Relaxed point defects in InGa3As4 (P-43m)

Each is one defect in a periodic cell, named by the atoms that it adds and removes. Nearby atoms may have rearranged, and its site needn't be the most stable one. Unless it was free, the lattice is the bulk crystal's, which may come from another functional.

Zn in place of one Ga atom (As48Ga35In12Zn, charge -1), relaxed in r2SCAN+rVV10:
96
Lattice="5.7568 11.5137 5.7568 5.7568 5.7568 -11.5137 -5.7568 11.5137 -5.7568" pbc="T T T"
As 1.501 18.782 -15.756
Ga 0 14.396 -14.394
Ga 2.87 23.005 -14.364
As 4.256 13.011 -13.011
As 1.487 15.79 -13.01
As 4.253 18.769 -13.012
Ga 2.892 8.661 -11.498
In 0.005 11.52 -11.517
In 5.727 11.499 -11.495
Ga -2.88 14.389 -11.505
Ga 2.87 14.394 -11.521
In -0.033 17.294 -11.535
Ga 2.866 20.173 -11.526
In 5.752 23.034 -11.512
As 4.267 10.004 -10.002
As 1.497 13.014 -10.017
As -1.489 15.776 -10.019
As 4.265 15.775 -10.025
As 1.495 18.764 -10.03
As 7.252 18.76 -10.014
As 4.266 21.531 -10.022
Ga 2.889 11.494 -8.658
Ga 2.884 5.753 -8.604
Ga 0.009 8.629 -8.633
Zn 5.751 8.624 -8.632
Ga 0.001 14.387 -8.639
Ga 5.759 14.382 -8.635
Ga 2.874 17.264 -8.64
Ga 8.641 17.263 -8.627
Ga 0.002 20.145 -8.642
Ga 5.757 20.15 -8.637
Ga 2.88 23.021 -8.636
Ga 8.634 23.019 -8.632
As 4.246 7.269 -7.269
As 7.246 10.002 -7.269
As -1.492 13.01 -7.262
As 4.261 13.001 -7.255
As 1.492 15.775 -7.251
As 4.26 18.764 -7.259
As 7.246 21.527 -7.253
As 4.256 24.527 -7.255
As 1.5 10.017 -7.249
As 7.249 15.774 -7.247
As 10.014 18.765 -7.242
As 1.491 21.534 -7.25
In 0.001 5.759 -5.75
Ga 2.883 8.602 -5.759
In 0.001 11.51 -5.763
In 5.788 11.5 -5.777
Ga 2.882 14.381 -5.759
In -0.004 17.269 -5.756
In 5.763 17.279 -5.753
Ga 2.88 20.143 -5.758
In -5.724 11.536 -5.737
Ga -2.884 14.358 -5.742
Ga 8.643 14.392 -5.749
As -1.486 10.013 -4.265
As 4.268 10.019 -4.278
As 1.495 13.006 -4.26
As 7.251 13.01 -4.26
As -1.496 15.777 -4.266
As 4.267 15.773 -4.27
As 10.023 15.791 -4.266
As 1.497 18.762 -4.264
As 7.262 18.764 -4.259
As 4.271 21.529 -4.272
As 1.493 7.247 -4.245
Ga -0.001 2.872 -2.866
Ga 2.875 5.738 -2.87
Ga -0.004 8.625 -2.875
Ga -2.884 11.516 -2.904
Ga 2.882 11.496 -2.884
Ga -0.005 14.388 -2.877
Ga 5.757 14.384 -2.875
Ga 2.88 17.257 -2.88
Ga 0.004 20.145 -2.877
Ga 2.887 23.013 -2.877
As 1.49 4.258 -1.477
As 4.259 7.254 -1.5
As 1.489 10.017 -1.493
As 4.253 13.006 -1.501
As 1.489 15.778 -1.49
As 7.238 15.767 -1.489
As -1.496 18.773 -1.503
As 4.259 18.761 -1.5
As 1.49 21.533 -1.496
Ga 2.872 8.625 0.005
In -0.005 11.521 -0.005
In 5.756 11.517 0
Ga 2.874 14.385 0.004
Ga 2.88 20.145 -0.001
As 1.496 7.24 1.497
As 4.265 10.018 1.49
As 7.252 13.002 1.502
As 4.262 15.772 1.493
As 1.497 18.766 1.494

One As vacancy (As23Ga18In6, atomic moments summing to 0.6 μB), loosely relaxed in r2SCAN+rVV10:
47
Lattice="-5.7568 -5.7568 5.7568 -5.7568 5.7568 5.7568 -5.7568 0 -11.5137" pbc="T T T"
As -7.095 -1.29 -10.106
Ga -8.629 -0.049 -8.639
As -7.335 1.482 -7.217
Ga -8.793 -3.09 -5.827
Ga -8.73 2.911 -5.781
In -5.831 -0.015 -5.731
In -11.073 -5.022 -5.273
As -7.36 -1.619 -4.332
As -10.028 1.476 -4.267
Ga -11.628 -3.103 -3.059
Ga -11.542 2.911 -2.972
Ga -8.659 -0.073 -2.91
Ga -5.745 2.831 -2.891
Ga -2.818 -0.017 -2.811
As -10.088 -1.647 -1.64
As -12.999 1.497 -1.579
As -7.242 -4.246 -1.5
As -4.283 -1.489 -1.494
As -7.268 1.453 -1.518
As -10.073 4.24 -1.476
As -15.882 -1.277 -1.303
In -11.494 -0.029 -0.133
Ga -8.703 -2.892 -0.025
In -5.75 0.029 0.039
Ga -8.61 2.859 0.007
As -12.954 -1.54 1.416
As -10.035 1.455 1.45
As -10 -4.323 1.508
As -7.29 -1.507 1.457
As -7.226 4.281 1.493
As -4.27 1.539 1.556
Ga -11.515 2.882 2.82
Ga -5.823 -2.894 2.87
Ga -8.643 -0.003 2.866
Ga -5.747 2.968 2.973
Ga -14.125 -0.28 3.105
As -10.039 -1.504 4.241
As -4.308 -1.523 4.24
As -7.259 1.507 4.264
As -7.164 -4.295 4.366
Ga -8.656 -2.894 5.722
In -11.456 0.025 5.774
In -5.777 -0.013 5.753
Ga -8.558 2.971 5.762
As -7.304 -1.504 7.225
As -9.978 1.56 7.251
Ga -8.675 -0.037 8.65

As in place of one In atom (As25Ga18In5), relaxed in r2SCAN+rVV10:
48
Lattice="-5.7568 -5.7568 5.7568 -5.7568 5.7568 5.7568 -5.7568 0 -11.5137" pbc="T T T"
Ga -8.62 0.025 -8.638
As -10.006 -1.479 -7.253
As -7.241 1.503 -7.238
As -10.011 4.254 -7.249
Ga -8.624 -2.868 -5.764
In -11.503 0.013 -5.753
As -11.506 -5.751 -5.748
In -5.744 0.01 -5.749
Ga -8.624 2.892 -5.739
As -12.999 -1.478 -4.251
As -7.241 -1.487 -4.261
As -10.005 1.498 -4.258
As -13.001 4.253 -4.257
As -9.997 -4.235 -4.242
Ga -11.514 -2.874 -2.872
Ga -5.75 -2.873 -2.878
Ga -14.386 0.024 -2.863
Ga -8.624 0.001 -2.875
Ga -2.87 0.01 -2.872
Ga -11.482 2.894 -2.876
As -7.243 -4.243 -1.487
As -10.011 -1.486 -1.497
As -4.257 -1.483 -1.496
As -12.984 1.513 -1.493
As -7.243 1.497 -1.488
As -10.005 4.279 -1.485
Ga -8.626 -2.861 0.007
In -11.5 0.006 0.004
In -5.747 0.004 0.007
Ga -8.626 2.883 0.007
As -10.011 -4.246 1.496
As -12.996 -1.48 1.505
As -7.237 -1.487 1.509
As -10.007 1.496 1.502
As -4.261 1.51 1.503
As -7.244 4.283 1.493
Ga -11.504 -2.872 2.888
Ga -5.739 -2.878 2.887
Ga -14.383 0.013 2.882
Ga -8.623 0.002 2.888
Ga -5.766 2.895 2.879
As -7.258 -4.243 4.263
As -10.008 -1.486 4.27
As -7.243 1.501 4.267
Ga -8.63 2.888 5.745
Ga -8.628 -2.866 5.774
In -11.506 0.011 5.753
As -10.011 1.5 7.248

As in place of one In atom (As25Ga18In5, charge -2), relaxed in r2SCAN+rVV10:
48
Lattice="-5.7568 -5.7568 5.7568 -5.7568 5.7568 5.7568 -5.7568 0 -11.5137" pbc="T T T"
As -9.968 -1.484 -7.298
As -7.261 1.46 -7.255
As -11.027 -5.21 -6.234
Ga -8.67 -2.907 -5.758
In -11.473 -0.012 -5.793
In -5.74 0.011 -5.758
Ga -8.669 2.83 -5.757
As -12.992 -1.476 -4.272
As -7.248 -1.471 -4.27
As -10.044 1.486 -4.232
As -9.979 -4.177 -4.146
Ga -5.783 -2.861 -2.867
Ga -8.646 -0.009 -2.875
Ga -11.616 2.927 -2.94
Ga -5.773 2.885 -2.882
Ga -11.55 -2.868 -2.841
Ga -2.891 -0.027 -2.847
As -7.267 -4.262 -1.469
As -10.032 -1.479 -1.464
As -4.255 -1.536 -1.475
As -13.014 1.498 -1.488
As -7.26 1.489 -1.496
As -10.046 4.232 -1.494
Ga -8.632 -2.848 0.028
In -11.534 0.01 0.013
In -5.742 0.001 -0.025
Ga -8.651 2.875 0.005
As -10.012 -4.261 1.505
As -13.036 -1.501 1.491
As -7.232 -1.464 1.499
As -10.04 1.495 1.512
As -4.254 1.467 1.492
As -7.257 4.248 1.505
Ga -2.768 -0.082 2.76
Ga -5.741 -2.908 2.906
Ga -14.422 -0.017 2.905
Ga -8.65 -0.01 2.882
Ga -5.775 2.815 2.885
As -7.335 -4.189 4.216
As -4.255 4.162 4.22
As -10.047 -1.485 4.273
As -7.281 1.471 4.282
Ga -8.653 -2.867 5.785
In -11.525 0.011 5.778
Ga -8.562 2.918 5.852
As -7.014 4.418 7.015
As -10.012 1.493 7.251
Ga -8.676 -0.009 8.676

As in place of one In atom (As25Ga18In5, charge -1, atomic moments summing to 0.5 μB), relaxed in r2SCAN+rVV10:
48
Lattice="-5.7568 -5.7568 5.7568 -5.7568 5.7568 5.7568 -5.7568 0 -11.5137" pbc="T T T"
Ga -8.546 -0.077 -8.722
As -7.283 1.471 -7.236
As -10.904 -5.14 -6.358
In -11.468 0.002 -5.798
In -5.751 0.011 -5.751
Ga -8.659 -2.894 -5.741
Ga -8.663 2.844 -5.72
As -12.975 -1.488 -4.289
As -7.249 -1.48 -4.258
As -10.024 -4.237 -4.178
As -10.049 1.488 -4.222
Ga -5.784 -2.874 -2.862
Ga -8.651 -0.013 -2.868
Ga -2.899 -0.049 -2.852
Ga -11.609 2.947 -2.948
Ga -5.777 2.878 -2.872
Ga -11.566 -2.883 -2.841
As -7.274 -4.271 -1.476
As -10.034 -1.503 -1.474
As -4.268 -1.532 -1.466
As -13.023 1.505 -1.506
As -7.271 1.493 -1.487
As -10.052 4.234 -1.486
Ga -8.641 -2.871 0.027
In -11.525 0.023 -0.014
In -5.749 0.01 -0.013
Ga -8.654 2.877 0.015
As -10.015 -4.268 1.521
As -13.015 -1.489 1.488
As -7.248 -1.471 1.49
As -10.039 1.493 1.513
As -4.267 1.472 1.521
As -7.248 4.261 1.494
Ga -5.762 -2.891 2.885
Ga -14.416 -0.04 2.908
Ga -8.651 -0.013 2.887
Ga -5.802 2.829 2.887
As -4.229 -1.496 4.229
As -4.259 4.188 4.233
As -7.308 -4.243 4.252
As -10.032 -1.506 4.276
As -7.288 1.477 4.287
Ga -8.654 -2.886 5.803
In -11.503 0.019 5.768
Ga -8.556 2.942 5.842
As -7.037 4.454 7.037
As -9.999 1.505 7.25
Ga -8.638 -0.026 8.63

As in place of one In atom (As49Ga36In11, charge +1, atomic moments summing to 0.6 μB), relaxed in r2SCAN+rVV10:
96
Lattice="5.7568 11.5137 5.7568 5.7568 5.7568 -11.5137 -5.7568 11.5137 -5.7568" pbc="T T T"
As 0 17.265 -17.267
As 1.468 18.753 -15.799
Ga 0.037 14.389 -14.384
As 1.495 15.779 -12.99
Ga 2.877 8.64 -11.47
In 0.003 11.526 -11.509
In 5.755 11.53 -11.514
Ga 2.885 14.385 -11.505
In 0.002 17.282 -11.504
Ga 2.873 20.141 -11.512
As 4.259 10.043 -10.016
As 1.496 13.017 -10.012
As 7.252 13.014 -10.016
As -1.49 15.781 -10.022
As 4.259 15.782 -10.019
As 1.497 18.77 -10.01
As 4.265 21.528 -10.026
Ga 2.869 5.796 -8.62
Ga -0.01 8.65 -8.624
Ga 5.719 8.641 -8.633
Ga 2.868 11.517 -8.622
Ga -2.867 11.551 -8.643
Ga 0.009 14.406 -8.635
Ga 5.75 14.389 -8.641
Ga 2.875 17.266 -8.628
Ga 5.757 20.145 -8.629
Ga 2.884 23.02 -8.641
As 7.246 10.007 -7.263
As -1.484 13.021 -7.258
As 4.254 13.02 -7.255
As 4.249 18.778 -7.252
As 1.493 21.543 -7.253
As 4.263 24.534 -7.269
As 4.255 7.265 -7.238
As 1.49 10.024 -7.246
As 1.491 15.788 -7.239
As 7.235 15.779 -7.248
As 7.259 21.523 -7.24
Ga 2.889 2.893 -5.766
In 0.005 5.769 -5.752
In 0.008 11.525 -5.754
In 5.761 11.523 -5.771
Ga -2.878 14.396 -5.791
Ga 2.878 14.395 -5.753
Ga 8.634 14.391 -5.784
In -0.015 17.28 -5.752
In 5.743 17.283 -5.757
Ga 2.867 20.153 -5.753
Ga -2.873 8.632 -5.721
Ga 2.876 8.65 -5.745
As 1.5 7.261 -4.259
As -1.479 10.021 -4.263
As 4.275 10.031 -4.266
As 1.501 13.012 -4.259
As 7.266 13.018 -4.268
As -1.507 15.763 -4.268
As 4.259 15.786 -4.264
As 10.03 15.804 -4.268
As 7.233 18.776 -4.253
As 4.247 21.546 -4.261
As 1.488 18.774 -4.247
Ga 0.046 2.884 -2.877
Ga -2.866 5.74 -2.866
Ga 2.89 5.761 -2.887
Ga 0.006 8.629 -2.87
Ga 5.759 8.639 -2.877
Ga -2.877 11.475 -2.876
Ga 2.885 11.509 -2.88
Ga -0.001 14.385 -2.881
Ga 5.759 14.397 -2.888
Ga 2.872 17.262 -2.871
Ga -0.029 20.147 -2.879
As 1.499 4.288 -1.495
As -1.5 7.259 -1.499
As 4.257 7.264 -1.501
As 1.495 10.026 -1.497
As -1.509 13.011 -1.508
As 4.261 13.021 -1.507
As 1.488 15.771 -1.49
As 7.252 15.788 -1.509
As -1.505 18.757 -1.503
As 4.245 18.777 -1.494
As 1.487 21.559 -1.485
Ga 2.87 8.631 -0.004
In -0.001 11.512 0
In 5.756 11.526 -0.013
Ga 2.883 14.387 0.003
In -0.001 17.269 0.001
As 4.265 10.022 1.477
As 1.504 13.009 1.506
As 7.261 13.02 1.476
As 4.276 15.764 1.503
As 1.502 18.753 1.503
Ga 2.868 5.742 2.869
Ga 2.88 11.475 2.88
As 4.286 13.003 4.285

As in place of one Ga atom (As25Ga17In6, charge -2), loosely relaxed in r2SCAN+rVV10:
48
Lattice="-5.7568 -5.7568 5.7568 -5.7568 5.7568 5.7568 -5.7568 0 -11.5137" pbc="T T T"
As -7.272 -1.486 -9.956
As -7.436 1.437 -7.257
As -10.1 -1.616 -7.084
In -5.648 0.103 -5.888
Ga -8.721 2.916 -5.769
Ga -8.509 -2.928 -5.675
In -11.578 -0.052 -5.615
In -11.557 -5.463 -5.416
As -7.13 -1.386 -4.327
As -9.995 1.473 -4.231
As -9.676 -4.287 -4.074
As -12.127 -3.228 -3.427
Ga -2.831 -0.02 -2.883
Ga -11.495 2.862 -2.88
Ga -8.574 -0.031 -2.812
As -10.008 -1.664 -1.722
As -9.929 4.261 -1.553
As -7.16 -4.26 -1.5
As -4.238 -1.492 -1.494
As -12.945 1.475 -1.467
As -7.174 1.52 -1.512
In -11.324 -0.11 -0.152
Ga -8.587 -2.764 -0.093
In -5.736 0.015 0.015
Ga -8.59 2.884 -0.017
As -9.887 -4.257 1.43
As -12.861 -1.599 1.361
As -10 1.497 1.441
As -7.249 -1.446 1.509
As -7.196 4.253 1.493
As -4.271 1.474 1.556
Ga -11.449 -2.941 2.775
Ga -14.121 -0.138 2.825
Ga -11.482 2.901 2.826
Ga -5.848 -2.845 2.945
Ga -8.639 0.041 2.874
Ga -5.738 2.895 2.948
Ga -3.018 -0.135 2.982
As -10.083 -1.473 4.173
As -7.288 -4.257 4.316
As -7.239 1.477 4.312
As -4.435 4.381 4.425
Ga -8.771 -2.865 5.72
In -11.454 0.028 5.777
Ga -8.616 2.889 5.789
As -7.679 -1.307 7.209
As -10.081 1.594 7.313
Ga -8.818 0.129 8.795

As in place of one Ga atom (As25Ga17In6, charge -1, atomic moments summing to 0.5 μB), relaxed in r2SCAN+rVV10:
48
Lattice="-5.7568 -5.7568 5.7568 -5.7568 5.7568 5.7568 -5.7568 0 -11.5137" pbc="T T T"
As -7.255 -1.474 -9.986
As -10.073 -1.56 -7.175
As -7.369 1.417 -7.157
In -5.659 0.035 -5.769
In -11.489 -5.705 -5.683
Ga -8.559 -2.866 -5.714
In -11.496 0.012 -5.695
Ga -8.661 2.935 -5.714
As -7.195 -1.42 -4.267
As -9.814 -4.349 -4.246
As -9.988 1.503 -4.221
As -12.152 -3.451 -3.497
Ga -2.852 0.008 -2.861
Ga -11.509 2.883 -2.877
Ga -8.626 -0.022 -2.784
Ga -14.474 0.115 -2.782
As -10.076 -1.626 -1.663
As -7.197 -4.234 -1.457
As -4.246 -1.497 -1.497
As -12.959 1.507 -1.451
As -7.206 1.513 -1.478
As -9.968 4.265 -1.512
Ga -8.641 -2.765 -0.06
In -11.374 -0.068 -0.094
In -5.728 0.006 0.01
Ga -8.6 2.892 0.008
As -9.937 -4.232 1.48
As -12.918 -1.498 1.457
As -7.256 -1.446 1.502
As -10.005 1.505 1.472
As -4.251 1.489 1.522
As -7.22 4.279 1.507
Ga -11.491 -2.905 2.837
Ga -5.827 -2.86 2.905
Ga -2.952 -0.065 2.95
Ga -14.236 -0.047 2.909
Ga -8.638 0.036 2.885
Ga -11.504 2.885 2.853
Ga -5.754 2.869 2.891
As -10.058 -1.471 4.22
As -7.265 -4.249 4.31
As -7.24 1.496 4.298
As -4.302 4.28 4.29
Ga -8.698 -2.83 5.749
In -11.474 0.021 5.78
Ga -8.619 2.896 5.782
As -7.459 -1.319 7.221
As -10.05 1.563 7.291

As in place of one Ga atom (As49Ga35In12), loosely relaxed in r2SCAN+rVV10:
96
Lattice="5.7568 11.5137 5.7568 5.7568 5.7568 -11.5137 -5.7568 11.5137 -5.7568" pbc="T T T"
As 4.245 12.991 -12.991
As 1.485 15.783 -13.006
In 0 11.512 -11.514
In 5.763 11.507 -11.501
Ga 2.874 14.385 -11.512
In -0.024 17.276 -11.516
Ga 2.908 20.133 -11.498
As 4.179 10.066 -10.051
As 1.493 13.013 -10.023
As -1.499 15.769 -10.014
As 4.265 15.772 -10.027
As 1.492 18.76 -10.027
As 7.256 18.755 -10.012
As 4.274 21.53 -10.012
As 7.252 24.517 -10.012
Ga 0.005 14.391 -8.652
As 5.761 8.579 -8.616
Ga 2.842 11.523 -8.614
Ga 5.756 14.382 -8.637
Ga 8.636 17.248 -8.63
Ga 2.88 17.258 -8.639
Ga -0.001 20.136 -8.635
Ga 5.758 20.135 -8.636
Ga 2.876 23.012 -8.628
Ga 8.633 23.008 -8.631
Ga 5.755 25.898 -8.632
As -1.476 13.007 -7.291
As 4.257 13.006 -7.254
As 1.496 15.77 -7.26
As 4.256 18.762 -7.26
As 7.235 21.521 -7.257
As 4.254 24.521 -7.253
As 4.09 7.188 -7.171
As 1.473 10.015 -7.241
As 7.351 10.09 -7.216
As 7.243 15.767 -7.247
As 10.014 18.758 -7.249
As 1.487 21.525 -7.249
In -5.745 11.515 -5.754
In -0.017 11.517 -5.752
In 5.754 11.51 -5.759
Ga -2.822 14.393 -5.804
Ga 2.874 14.382 -5.753
Ga 8.637 14.387 -5.752
In 0.014 17.269 -5.762
In 5.743 17.26 -5.76
Ga 2.881 20.139 -5.758
Ga 8.605 20.124 -5.767
Ga 2.809 8.631 -5.702
Ga 2.872 25.893 -5.749
As -1.472 9.982 -4.264
As 4.261 10.007 -4.27
As -4.119 12.955 -4.345
As 1.497 12.995 -4.261
As 7.253 13 -4.26
As -1.476 15.773 -4.272
As 4.261 15.762 -4.263
As 10.021 15.781 -4.26
As 7.236 18.748 -4.259
As 1.506 18.758 -4.264
As 4.264 21.528 -4.27
As 1.462 7.233 -4.226
Ga 2.875 5.741 -2.872
Ga -0.015 8.606 -2.853
Ga -2.838 11.465 -2.876
Ga 2.877 11.49 -2.875
Ga 0.006 14.378 -2.878
Ga 5.743 14.361 -2.876
Ga 2.878 17.25 -2.878
Ga 8.577 17.21 -2.873
Ga -2.82 17.298 -2.889
Ga 0.025 20.149 -2.883
Ga 5.75 20.138 -2.877
Ga 2.882 23.015 -2.882
As 1.489 4.253 -1.489
As 4.259 7.244 -1.496
As 1.49 10.003 -1.493
As -1.488 12.997 -1.498
As 4.244 12.995 -1.496
As 7.208 15.736 -1.484
As 1.488 15.769 -1.49
As -1.471 18.792 -1.494
As 4.252 18.758 -1.501
As 1.499 21.532 -1.498
Ga 2.884 8.629 0.002
In 0.011 11.506 0.003
In 5.753 11.511 -0.003
Ga 2.874 14.38 0.006
In 0.001 17.269 0.001
In 5.749 17.269 0.002
Ga 2.875 20.135 0.001
As 1.505 7.248 1.499
As 4.271 10.014 1.495
As 7.246 12.998 1.499
As 4.261 15.768 1.493
Ga 5.753 14.381 2.883

As in place of one Ga atom (As49Ga35In12, charge +1, atomic moments summing to 0.6 μB), relaxed in r2SCAN+rVV10:
96
Lattice="5.7568 11.5137 5.7568 5.7568 5.7568 -11.5137 -5.7568 11.5137 -5.7568" pbc="T T T"
As 4.253 13.003 -13.005
As 1.491 15.77 -13.003
In -0.005 11.518 -11.512
Ga 2.882 14.384 -11.507
In 0.023 17.259 -11.492
Ga 2.905 20.111 -11.491
As 4.211 10.071 -10.06
As 1.494 13.01 -10.021
As -1.497 15.775 -10.023
As 4.263 15.778 -10.025
As 1.498 18.763 -10.006
As 4.268 21.539 -10.021
As 7.253 24.521 -10.012
As 5.757 8.614 -8.631
Ga 2.847 11.531 -8.598
Ga 0.004 14.394 -8.637
Ga 5.757 14.396 -8.637
Ga 2.884 17.255 -8.627
Ga 0.003 20.143 -8.625
Ga 5.758 20.137 -8.635
Ga 2.876 23.014 -8.628
Ga 5.758 25.897 -8.633
As -1.495 13.01 -7.268
As 4.255 13.023 -7.256
As 4.255 18.769 -7.256
As 7.242 21.539 -7.252
As 4.257 24.523 -7.257
As 4.179 7.208 -7.192
As 1.477 10.022 -7.241
As 7.299 10.069 -7.212
As 1.491 15.775 -7.249
As 7.247 15.776 -7.249
As 1.49 21.531 -7.245
Ga -2.841 14.422 -5.788
Ga 8.63 14.387 -5.759
In 0.01 17.282 -5.76
In 5.748 17.271 -5.761
In 11.491 17.259 -5.774
Ga 2.879 20.145 -5.752
Ga 8.609 20.114 -5.777
Ga 2.879 25.898 -5.755
Ga 2.839 8.665 -5.715
In -0.008 11.529 -5.75
In 5.723 11.536 -5.74
Ga 2.874 14.395 -5.749
As 1.483 7.245 -4.254
As -1.486 10.008 -4.272
As 4.265 10.018 -4.253
As -4.182 12.961 -4.318
As 1.501 13.006 -4.26
As 7.257 13.005 -4.26
As -1.476 15.776 -4.269
As 4.265 15.776 -4.264
As 10.02 15.771 -4.264
As 1.502 18.766 -4.257
As 7.241 18.764 -4.258
As 4.263 21.536 -4.265
Ga 2.883 5.753 -2.881
Ga -0.004 8.627 -2.867
Ga 2.876 11.506 -2.87
Ga 0.011 14.385 -2.877
Ga 5.751 14.381 -2.878
Ga 8.599 17.232 -2.901
Ga -2.844 17.288 -2.912
Ga 2.88 17.259 -2.877
Ga 0.004 20.147 -2.882
Ga 5.748 20.148 -2.875
Ga 2.876 23.02 -2.881
Ga -2.843 11.473 -2.848
As 1.494 4.265 -1.501
As 4.256 7.251 -1.498
As 1.49 10.016 -1.493
As -1.486 13.005 -1.498
As 4.255 13.009 -1.496
As 1.493 15.774 -1.493
As 7.237 15.767 -1.485
As -1.492 18.771 -1.494
As 4.253 18.77 -1.5
As 1.495 21.534 -1.494
In 0.033 5.778 -0.012
Ga 2.884 8.637 -0.002
In 0.01 11.511 0.007
In 5.755 11.518 0.001
Ga 2.878 14.388 0.003
In 0.006 17.273 -0.001
In 5.748 17.276 -0.004
Ga 2.873 20.141 0.003
As 1.501 7.263 1.498
As 4.266 10.02 1.492
As 1.5 13.008 1.498
As 7.253 13.01 1.496
As 4.264 15.777 1.49
Ga 2.877 11.499 2.878
Ga 5.759 14.391 2.872
Ga 2.881 17.259 2.879
As 4.26 13.012 4.249

One In vacancy (As24Ga18In5, charge -1, atomic moments summing to 1.1 μB), relaxed in r2SCAN+rVV10:
47
Lattice="-5.7568 -5.7568 5.7568 -5.7568 5.7568 5.7568 -5.7568 0 -11.5137" pbc="T T T"
As -7.3 1.495 -7.26
Ga -8.659 -2.937 -5.801
In -5.771 0.001 -5.777
Ga -8.706 2.972 -5.838
As -10.103 -4.399 -4.405
As -7.273 -1.523 -4.289
As -10.011 1.534 -4.29
Ga -11.54 -2.971 -2.95
Ga -11.55 2.99 -3.004
Ga -8.65 -0.002 -2.906
Ga -5.748 2.873 -2.881
Ga -14.438 -0.077 -2.822
Ga -2.847 -0.014 -2.816
As -12.996 1.524 -1.584
As -7.265 -4.288 -1.516
As -10.026 -1.541 -1.541
As -4.277 -1.513 -1.48
As -7.248 1.47 -1.484
As -10.021 4.258 -1.516
As -15.947 -1.212 -1.259
In -11.528 0.006 -0.063
Ga -8.637 -2.894 -0.003
Ga -8.628 2.886 0.001
In -5.739 0 0.06
As -1.338 -1.224 1.272
As -10.005 -4.291 1.514
As -12.994 -1.512 1.47
As -7.242 -1.547 1.539
As -10.014 1.472 1.481
As -7.242 4.265 1.519
As -4.272 1.529 1.57
Ga -2.841 -0.06 2.819
Ga -14.416 -0.022 2.819
Ga -8.616 -0.002 2.902
Ga -11.522 2.87 2.873
Ga -5.737 -2.983 2.952
Ga -5.697 2.998 2.999
As -9.995 -1.522 4.282
As -4.263 -1.501 4.254
As -7.247 1.537 4.277
As -7.156 -4.423 4.43
Ga -8.604 -2.941 5.78
In -11.495 0.002 5.771
In -5.758 0.007 5.756
Ga -8.566 2.964 5.815
As -7.255 -1.5 7.252
As -9.969 1.495 7.258

One In vacancy (As24Ga18In5, charge +1), loosely relaxed in r2SCAN+rVV10:
47
Lattice="-5.7568 -5.7568 5.7568 -5.7568 5.7568 5.7568 -5.7568 0 -11.5137" pbc="T T T"
Ga -8.672 -0.072 -8.565
As -7.35 1.468 -7.146
As -9.92 -1.709 -7.048
In -11.467 -0.052 -5.773
In -5.703 -0.06 -5.802
Ga -8.714 2.939 -5.674
As -11.48 -5.648 -5.617
Ga -8.556 -3.303 -5.389
As -7.202 -1.531 -4.28
As -10.057 1.485 -4.243
Ga -8.584 0 -2.953
Ga -2.874 -0.037 -2.879
Ga -11.469 2.981 -2.888
Ga -11.844 -2.612 -2.569
As -9.919 4.5 -1.747
As -7.2 -4.278 -1.555
As -9.906 -1.58 -1.563
As -4.253 -1.471 -1.474
As -12.949 1.53 -1.502
As -7.252 1.486 -1.514
In -11.423 -0.034 -0.097
Ga -8.651 2.975 -0.133
Ga -8.571 -2.98 0.009
In -5.784 -0.008 0.038
As -12.968 -1.442 1.439
As -1.466 -1.436 1.399
As -9.997 1.537 1.421
As -7.259 4.279 1.448
As -10.02 -4.287 1.503
As -7.241 -1.558 1.534
As -4.309 1.475 1.599
Ga -14.338 0.433 2.384
Ga -8.636 0 2.828
Ga -11.523 -2.873 2.86
Ga -11.465 2.903 2.893
Ga -5.845 2.909 2.91
Ga -5.715 -2.898 2.972
As -9.971 -1.547 4.249
As -7.201 -4.382 4.349
As -7.252 1.442 4.272
As -4.412 4.381 4.367
In -11.476 -0.032 5.71
Ga -8.628 2.875 5.711
Ga -8.652 -2.965 5.817
As -10.036 1.538 7.228
As -7.341 -1.442 7.26
Ga -8.692 0.106 8.686

One In vacancy (As24Ga18In5, atomic moments summing to 1.6 μB), loosely relaxed in r2SCAN+rVV10:
47
Lattice="-5.7568 -5.7568 5.7568 -5.7568 5.7568 5.7568 -5.7568 0 -11.5137" pbc="T T T"
Ga -8.598 0.026 -8.654
As -9.998 -1.487 -7.27
As -7.273 1.536 -7.224
Ga -8.674 -2.926 -5.782
In -5.778 0.003 -5.737
Ga -8.685 2.944 -5.738
As -10.15 -4.418 -4.433
As -7.281 -1.529 -4.273
As -10.005 1.485 -4.263
As -13.026 -1.48 -4.239
Ga -11.526 -2.944 -2.947
Ga -8.627 -0.019 -2.875
Ga -11.47 2.936 -2.929
Ga -5.747 2.869 -2.874
Ga -2.835 -0.003 -2.831
As -12.995 1.539 -1.55
As -7.262 -4.276 -1.526
As -10.015 -1.547 -1.533
As -4.29 -1.478 -1.496
As -7.244 1.48 -1.48
As -10.013 4.293 -1.485
As -15.905 -1.321 -1.342
In -11.514 -0.005 -0.065
Ga -8.632 -2.901 -0.005
Ga -8.633 2.882 -0.005
In -5.758 -0.001 0.057
As -1.402 -1.38 1.394
As -10 -4.276 1.518
As -12.978 -1.482 1.488
As -7.251 -1.545 1.529
As -10.021 1.478 1.47
As -7.246 4.287 1.48
As -4.279 1.541 1.551
Ga -14.427 0 2.817
Ga -5.729 -2.933 2.927
Ga -8.642 -0.02 2.869
Ga -11.518 2.868 2.865
Ga -5.784 2.954 2.945
As -9.981 -1.535 4.268
As -7.258 1.485 4.255
As -7.12 -4.391 4.399
In -11.485 -0.004 5.727
Ga -8.594 2.93 5.724
Ga -8.588 -2.927 5.785
In -5.757 -0.001 5.755
As -9.994 1.525 7.221
Ga -8.678 0.02 8.663
